Relaxed structures from a DFT study of the (10-12) twin boundary in WC-type MoP

They can include metastable forms and reference structures, such as a clean host or a free molecule. Learned potentials proposed many of the starting structures, and made any amorphous part.

One form of the boundary (MoP), relaxed in r2SCAN:
{"group": "Pmc2_1", "cell": {"a": 3.235, "b": 6.444, "c": 27.838}, "sites": [["Mo", "2a", 0, 0.0811, 0.1476], ["Mo", "2a", 0, 0.1474, 0.7475], ["Mo", "2a", 0, 0.1894, 0.3466], ["Mo", "2a", 0, 0.3226, 0.0492], ["Mo", "2a", 0, 0.4298, 0.4507], ["Mo", "2b", 0.5, 0.0589, 0.4998], ["Mo", "2b", 0.5, 0.181, 0.9011], ["Mo", "2b", 0.5, 0.2979, 0.6006], ["Mo", "2b", 0.5, 0.4269, 0.8067], ["Mo", "2b", 0.5, 0.4553, 0.2005], ["P", "2a", 0, 0.0526, 0.5658], ["P", "2a", 0, 0.1906, 0.9667], ["P", "2a", 0, 0.2915, 0.6668], ["P", "2a", 0, 0.3691, 0.2658], ["P", "2a", 0, 0.4333, 0.871], ["P", "2b", 0.5, 0.0623, 0.8152], ["P", "2b", 0.5, 0.0898, 0.2126], ["P", "2b", 0.5, 0.1877, 0.4154], ["P", "2b", 0.5, 0.3299, 0.1151], ["P", "2b", 0.5, 0.4294, 0.5172]]}

One form of the boundary (MoP), relaxed in r2SCAN:
{"group": "Pmn2_1", "cell": {"a": 3.235, "b": 6.444, "c": 25.07}, "sites": [["Mo", "2a", 0, 0.0121, 0.0745], ["Mo", "2a", 0, 0.13, 0.4086], ["Mo", "2a", 0, 0.2583, 0.9637], ["Mo", "2a", 0, 0.3707, 0.5176], ["Mo", "2a", 0, 0.4986, 0.8479], ["Mo", "2a", 0, 0.6083, 0.6275], ["Mo", "2a", 0, 0.7642, 0.1856], ["Mo", "2a", 0, 0.8394, 0.738], ["Mo", "2a", 0, 0.8852, 0.3038], ["P", "2a", 0, 0.1212, 0.8753], ["P", "2a", 0, 0.2496, 0.3132], ["P", "2a", 0, 0.3179, 0.7582], ["P", "2a", 0, 0.3993, 0.1997], ["P", "2a", 0, 0.4991, 0.4239], ["P", "2a", 0, 0.6394, 0.0906], ["P", "2a", 0, 0.7421, 0.5371], ["P", "2a", 0, 0.8797, 0.9819], ["P", "2a", 0, 0.9818, 0.6483]]}

One form of the boundary (MoP), relaxed in r2SCAN:
{"group": "Pmc2_1", "cell": {"a": 3.235, "b": 6.444, "c": 25.443}, "sites": [["Mo", "2a", 0, 0.068, 0.1844], ["Mo", "2a", 0, 0.152, 0.358], ["Mo", "2a", 0, 0.3576, 0.0779], ["Mo", "2a", 0, 0.3934, 0.467], ["Mo", "2a", 0, 0.4319, 0.7042], ["Mo", "2b", 0.5, 0.0157, 0.5201], ["Mo", "2b", 0.5, 0.227, 0.9121], ["Mo", "2b", 0.5, 0.2593, 0.6263], ["Mo", "2b", 0.5, 0.4705, 0.8042], ["P", "2a", 0, 0.0158, 0.5915], ["P", "2a", 0, 0.2354, 0.985], ["P", "2a", 0, 0.2828, 0.2678], ["P", "2a", 0, 0.4733, 0.8761], ["P", "2b", 0.5, 0.0859, 0.8215], ["P", "2b", 0.5, 0.1436, 0.4301], ["P", "2b", 0.5, 0.1599, 0.7322], ["P", "2b", 0.5, 0.3492, 0.1527], ["P", "2b", 0.5, 0.3913, 0.5389]]}

One form of the boundary (38 Mo and 38 P atoms), relaxed in r2SCAN:
76
Lattice="3.2352 0 0 0 12.8874 0 0 0 27.158" pbc="T T T"
Mo 0 0.196 0.741
Mo 0 6.639 0.863
P 0 10.652 1.209
P 0 4.218 1.261
Mo 1.618 2.581 2.155
Mo 1.618 9.09 2.25
P 1.618 0.164 2.61
P 1.618 6.712 2.748
Mo 0 11.549 3.481
Mo 0 5.05 3.564
P 0 2.581 3.973
P 0 9.214 4.153
Mo 1.618 0.907 4.937
Mo 1.618 7.592 5.145
P 1.618 4.995 5.351
P 0 12.093 5.721
Mo 0 3.343 6.223
P 1.618 9.561 6.862
P 0 7.435 7.18
P 1.618 1.749 7.528
Mo 1.618 11.901 7.513
Mo 1.618 5.546 7.621
Mo 0 9.535 8.68
Mo 0 3.133 8.926
P 0 12.006 9.31
P 0 5.521 9.396
Mo 1.618 0.737 10.172
Mo 1.618 7.109 10.303
P 1.618 9.481 10.627
P 1.618 3.099 10.712
Mo 0 11.078 11.558
Mo 0 4.681 11.686
P 0 0.645 12.01
P 0 7.086 12.114
Mo 1.618 2.256 12.986
Mo 1.618 8.713 12.998
P 1.618 11.1 13.406
P 1.618 4.659 13.535
Mo 0 12.692 14.32
Mo 0 6.248 14.442
P 0 2.235 14.788
P 0 8.67 14.84
Mo 1.618 10.307 15.734
Mo 1.618 3.797 15.829
P 1.618 12.723 16.189
P 1.618 6.175 16.327
Mo 0 1.338 17.06
Mo 0 7.838 17.143
P 0 10.306 17.552
P 0 3.673 17.732
Mo 1.618 11.98 18.516
Mo 1.618 5.296 18.724
P 1.618 7.892 18.93
P 0 0.795 19.3
Mo 0 9.545 19.803
P 1.618 3.326 20.441
P 0 5.452 20.759
Mo 1.618 0.986 21.092
P 1.618 11.138 21.107
Mo 1.618 7.342 21.2
Mo 0 3.352 22.259
Mo 0 9.755 22.505
P 0 0.882 22.889
P 0 7.367 22.975
Mo 1.618 12.15 23.751
Mo 1.618 5.779 23.882
P 1.618 3.406 24.206
P 1.618 9.788 24.291
Mo 0 1.809 25.137
Mo 0 8.206 25.265
P 0 12.243 25.589
P 0 5.802 25.693
Mo 1.618 4.174 26.577
Mo 1.618 10.631 26.565
P 1.618 1.787 26.985
P 1.618 8.228 27.114

One form of the boundary (40 Mo and 40 P atoms), relaxed in r2SCAN:
80
Lattice="3.2352 0 0 0 12.8874 0 0 0 28.0456" pbc="T T T"
Mo 0 5.582 0.763
Mo 0 12.072 0.792
P 0 3.183 1.226
P 0 9.644 1.255
Mo 1.618 8.053 2.149
Mo 1.618 1.618 2.232
P 1.618 5.64 2.608
P 1.618 12.12 2.617
Mo 0 10.498 3.499
Mo 0 4.037 3.551
P 0 8.109 3.988
P 0 1.628 4.148
Mo 1.618 6.553 4.886
Mo 1.618 12.834 5.013
P 1.618 4.133 5.348
P 1.618 10.488 5.266
Mo 0 9.075 6.334
Mo 0 2.603 6.45
P 0 6.692 6.74
P 0 11.865 6.797
Mo 1.618 5.033 7.509
Mo 1.618 0.304 7.962
P 1.618 2.629 8.339
P 1.618 9.061 8.263
Mo 0 10.699 9.153
Mo 0 4.058 9.47
P 0 6.491 9.7
P 0 0.158 9.766
Mo 1.618 8.125 10.543
Mo 1.618 1.743 10.699
P 1.618 10.576 11.02
P 1.618 4.124 11.267
Mo 0 12.139 12.035
Mo 0 5.734 12.057
P 0 8.136 12.424
P 0 1.663 12.532
Mo 1.618 9.724 13.374
Mo 1.618 3.257 13.477
P 1.618 5.698 13.898
P 1.618 12.109 13.89
Mo 0 0.815 14.815
Mo 0 7.305 14.786
P 0 9.705 15.249
P 0 3.243 15.277
Mo 1.618 4.835 16.172
Mo 1.618 11.269 16.255
P 1.618 0.767 16.64
P 1.618 7.248 16.631
Mo 0 2.39 17.522
Mo 0 8.851 17.574
P 0 4.778 18.01
P 0 11.259 18.171
Mo 1.618 6.335 18.909
Mo 1.618 0.053 19.036
P 1.618 2.4 19.289
P 1.618 8.755 19.371
Mo 0 3.812 20.356
Mo 0 10.285 20.473
P 0 1.022 20.82
P 0 6.195 20.763
Mo 1.618 7.854 21.532
Mo 1.618 12.583 21.985
P 1.618 3.826 22.286
P 1.618 10.258 22.362
Mo 0 2.189 23.175
Mo 0 8.83 23.493
P 0 6.396 23.723
P 0 12.73 23.788
Mo 1.618 4.762 24.566
Mo 1.618 11.144 24.722
P 1.618 2.311 25.043
P 1.618 8.764 25.29
Mo 0 0.748 26.058
Mo 0 7.154 26.08
P 0 4.751 26.446
P 0 11.224 26.555
Mo 1.618 3.164 27.397
Mo 1.618 9.631 27.5
P 1.618 0.779 27.913
P 1.618 7.19 27.921

The cleaved cell (18 Mo and 18 P atoms), relaxed in r2SCAN:
36
Lattice="3.2352 0 0 0 6.4437 0 0 0 38.0698" pbc="T T F"
P 2.425 4.251 6.909
Mo 0.807 5.684 7.896
P 0.807 1.659 8.219
Mo 2.425 3.255 9.117
P 2.425 5.687 9.664
Mo 0.807 0.837 10.567
P 0.807 3.228 10.984
Mo 2.425 4.822 11.933
P 2.425 0.795 12.401
Mo 0.807 2.393 13.311
P 0.807 4.8 13.765
Mo 2.425 6.384 14.727
P 2.425 2.34 15.134
Mo 0.807 3.943 16.045
P 0.807 6.343 16.58
Mo 2.425 1.533 17.511
P 2.425 3.885 17.849
Mo 0.807 5.402 18.835
P 0.807 2.102 19.33
Mo 2.425 0.785 20.47
P 2.425 4.878 20.706
Mo 0.807 3.253 21.583
P 0.807 0.827 22.258
Mo 2.425 5.643 23.097
P 2.425 3.265 23.494
Mo 0.807 1.701 24.48
P 0.807 5.684 24.921
Mo 2.425 4.08 25.847
P 2.425 1.686 26.338
Mo 0.807 0.075 27.207
P 0.807 4.078 27.735
Mo 2.425 2.49 28.623
P 2.425 0.019 29.055
Mo 0.807 4.988 29.965
P 0.807 2.578 30.605
Mo 2.425 0.83 31.161

The cleaved cell (18 Mo and 18 P atoms, net moment 2.1 μB), relaxed in r2SCAN with forces of up to 0.22 eV/Å left:
36
Lattice="3.2352 0 0 0 6.4437 0 0 0 38.0698" pbc="T T F"
Mo 2.425 1.614 7.104
P 2.425 4.076 7.249
Mo 0.807 5.633 8.298
P 0.807 1.591 8.712
Mo 2.425 3.219 9.666
P 2.425 5.613 10.107
Mo 0.807 0.794 11.045
P 0.807 3.209 11.483
Mo 2.425 4.809 12.438
P 2.425 0.777 12.887
Mo 0.807 2.381 13.797
P 0.807 4.799 14.276
Mo 2.425 6.385 15.221
P 2.425 2.338 15.634
Mo 0.807 3.931 16.544
P 0.807 6.338 17.069
Mo 2.425 1.527 18.009
P 2.425 3.883 18.356
Mo 0.807 5.419 19.314
P 0.807 2.058 19.826
Mo 2.425 0.751 20.974
P 2.425 4.846 21.207
Mo 0.807 3.218 22.067
P 0.807 0.785 22.763
Mo 2.425 5.615 23.604
P 2.425 3.231 23.977
Mo 0.807 1.67 24.97
P 0.807 5.671 25.452
Mo 2.425 4.05 26.325
P 2.425 1.651 26.835
Mo 0.807 0.094 27.738
P 0.807 4.099 28.143
Mo 2.425 2.499 29.129
P 2.425 0.126 29.72
Mo 0.807 4.87 30.315
P 0.807 2.631 30.966
